Relaxed point defects in SmVO4 (I41/amd)

Each is one defect in a periodic cell, named by the atoms that it adds and removes. Nearby atoms may have rearranged, and its site needn't be the most stable one. Unless it was free, the lattice is the bulk crystal's, which may come from another functional.

One interstitial O atom (O65Sm16V16, charge -2), relaxed in r2SCAN:
97
Lattice="7.2702 -7.2702 6.3696 7.2702 7.2702 6.3696 -7.2702 -7.2702 6.3696" pbc="T T T"
O -1.319 -1.799 2.86
O 1.313 -1.787 2.888
V -0.018 -1.815 3.968
Sm 3.702 1.822 3.97
O 3.599 -3.147 4.487
O 3.539 -0.489 4.558
O -0.031 -3.147 5.057
O -0.033 -0.5 5.073
Sm -0.034 -5.459 5.596
V 3.593 -1.84 5.59
O -4.951 -5.272 5.975
O -2.351 -5.646 6.068
O 2.306 -5.466 6.083
O 4.963 -5.443 6.073
O 2.318 1.849 6.085
O 4.988 1.831 6.096
O 2.272 -1.859 6.696
O 4.937 -1.817 6.672
O -4.508 -7.518 6.936
Sm 7.237 -1.797 7.15
Sm 7.383 5.502 7.135
V -3.683 -5.813 7.163
V 3.642 -5.445 7.167
Sm -0.022 -1.818 7.155
V 3.647 1.838 7.17
O -0.003 -4.128 7.649
O 0.005 -6.771 7.71
O 7.209 -6.741 7.657
O 7.287 -4.101 7.682
O 7.279 0.513 7.673
O 7.236 3.161 7.693
O -3.792 -4.342 8.229
O 3.637 0.506 8.24
O 3.659 -6.757 8.273
O 3.65 -4.118 8.251
O 3.648 3.16 8.262
O -3.031 -6.732 8.587
Sm 3.636 -9.067 8.737
Sm -3.67 -8.946 8.672
V 0.03 -5.423 8.782
V 7.278 -5.435 8.761
Sm 3.609 -1.802 8.806
V 7.258 1.834 8.775
O 1.307 -9.083 9.246
O 1.262 -1.869 9.241
O -1.373 -1.798 9.229
O 5.951 -1.788 9.245
O 8.582 -1.808 9.246
O -1.335 -9.115 9.25
O 8.602 -5.514 9.85
O 1.376 -5.418 9.846
O 5.964 -5.417 9.866
O -1.219 -5.313 9.938
O 5.942 1.815 9.873
O 8.582 1.831 9.867
V -0.019 -9.073 10.339
V -0.055 -1.814 10.332
V 7.263 -1.807 10.343
Sm 3.666 -5.366 10.381
Sm 3.608 1.795 10.391
Sm 10.909 1.812 10.351
O 3.652 -10.379 10.797
O 3.639 -7.745 10.85
O 3.674 -3.064 10.811
O 10.916 -3.138 10.835
O 3.476 -0.508 10.755
O 10.892 -0.507 10.83
O -0.024 -10.389 11.44
O -0.026 -7.737 11.427
O -0.094 -3.12 11.432
O 7.271 -3.138 11.425
O 0.022 -0.482 11.419
O 7.27 -0.492 11.45
Sm 0.079 -12.702 11.944
V 3.62 -9.087 11.915
Sm 7.293 -5.456 11.936
V 10.91 -1.812 11.932
Sm 0.045 -5.414 11.969
V 3.482 -1.761 12.016
O 2.343 -5.479 12.456
O 4.987 -5.473 12.453
O 2.285 -9.104 13.001
O 4.934 -9.141 13.024
O 2.241 -2.526 12.957
O 4.915 -1.856 12.992
O 9.577 -1.808 13.025
O 12.243 -1.792 13.015
Sm 7.217 -1.811 13.526
V 3.667 -5.487 13.564
O 7.269 -6.776 14.022
O 7.251 -4.123 14.016
O 3.643 -6.837 14.623
O 3.706 -4.191 14.674
Sm 3.598 -9.254 15.075
V 7.254 -5.447 15.113
O 5.957 -5.463 16.23
O 8.591 -5.431 16.171
